Relaxed crystal structures

TlGaS2 (I4/mcm), relaxed in r2SCAN+rVV10:
{"group": "I4/mcm", "cell": {"a": 7.765, "c": 6.191}, "sites": [["Tl", "4a", 0, 0, 0.25], ["Ga", "4b", 0, 0.5, 0.25], ["S", "8h", 0.1556, 0.6556, 0]]}

KLa2GaS5 (I4/mcm), relaxed in r2SCAN+rVV10:
{"group": "I4/mcm", "cell": {"a": 8.032, "c": 13.507}, "sites": [["K", "4a", 0, 0, 0.25], ["La", "8h", 0.1655, 0.6655, 0], ["Ga", "4b", 0, 0.5, 0.25], ["S", "4c", 0, 0, 0], ["S", "16l", 0.1444, 0.6444, 0.6367]]}

Ba2LaGaS5 (Ima2), relaxed in r2SCAN+rVV10:
{"group": "Ima2", "cell": {"a": 13.655, "b": 8.236, "c": 8.146}, "sites": [["Ba", "4a", 0, 0, 0], ["Ba", "4b", 0.25, 0.8409, 0.3398], ["La", "4b", 0.25, 0.1658, 0.6664], ["Ga", "4a", 0, 0, 0.4996], ["S", "4b", 0.25, 0.0213, 0.999], ["S", "8c", 0.3916, 0.8682, 0.6554], ["S", "8c", 0.3962, 0.1604, 0.3554]]}

Ba2ScGaS5 (Ima2), relaxed in r2SCAN:
{"group": "Ima2", "cell": {"a": 18.396, "b": 7.411, "c": 6.964}, "sites": [["Ba", "8c", 0.11, 0.0212, 0.495], ["Sc", "4a", 0, 0, 0.0017], ["Ga", "4b", 0.25, 0.9182, 0.9825], ["S", "8c", 0.9888, 0.255, 0.2482], ["S", "8c", 0.1449, 0.0667, 0.0315], ["S", "4b", 0.25, 0.8465, 0.6547]]}

Sr2LaGaS5 (Fmmm), relaxed in r2SCAN:
{"group": "Fmmm", "cell": {"a": 11.328, "b": 11.233, "c": 13.564}, "sites": [["Sr", "8f", 0.25, 0.25, 0.25], ["Sr", "8h", 0, 0.3414, 0], ["La", "8g", 0.1668, 0, 0], ["Ga", "8i", 0, 0, 0.2496], ["S", "8e", 0.25, 0.25, 0], ["S", "16m", 0, 0.1494, 0.1409], ["S", "16n", 0.1539, 0, 0.3535]]}

NaTlGa2S4 (P4/mcc), relaxed in r2SCAN+rVV10:
{"group": "P4/mcc", "cell": {"a": 7.49, "c": 6.153}, "sites": [["Tl", "2a", 0, 0, 0.25], ["Na", "2c", 0.5, 0.5, 0.25], ["Ga", "4f", 0, 0.5, 0.25], ["S", "8m", 0.1713, 0.3484, 0]]}

RbAc2GaS5 (I4/mcm), relaxed in r2SCAN:
{"group": "I4/mcm", "cell": {"a": 8.37, "c": 13.72}, "sites": [["Rb", "4a", 0, 0, 0.25], ["Ac", "8h", 0.168, 0.668, 0], ["Ga", "4b", 0, 0.5, 0.25], ["S", "4c", 0, 0, 0], ["S", "16l", 0.1399, 0.6399, 0.6379]]}

Ga2HfS4 (P63/mmc), relaxed in r2SCAN+rVV10:
{"group": "P6_3/mmc", "cell": {"a": 3.604, "c": 27.295}, "sites": [["Hf", "2a", 0, 0, 0], ["Ga", "4f", "1/3", "2/3", 0.2053], ["S", "4f", "1/3", "2/3", 0.0531], ["S", "4f", "1/3", "2/3", 0.6665]]}

Ga6Al2S9 (P3m1), relaxed in r2SCAN+rVV10:
{"group": "P3m1", "cell": {"a": 3.575, "c": 32.331}, "sites": [["S", "1a", 0, 0, 0], ["Al", "1b", "1/3", "2/3", 0.0309], ["S", "1b", "1/3", "2/3", 0.098], ["Al", "1c", "2/3", "1/3", 0.1446], ["S", "1a", 0, 0, 0.1787], ["S", "1c", "2/3", "1/3", 0.2779], ["Ga", "1a", 0, 0, 0.3108], ["Ga", "1a", 0, 0, 0.3862], ["S", "1c", "2/3", "1/3", 0.4196], ["S", "1a", 0, 0, 0.5184], ["Ga", "1c", "2/3", "1/3", 0.5513], ["Ga", "1c", "2/3", "1/3", 0.6267], ["S", "1a", 0, 0, 0.6601], ["S", "1b", "1/3", "2/3", 0.7584], ["Ga", "1a", 0, 0, 0.7913], ["Ga", "1a", 0, 0, 0.8667], ["S", "1b", "1/3", "2/3", 0.9001]]}
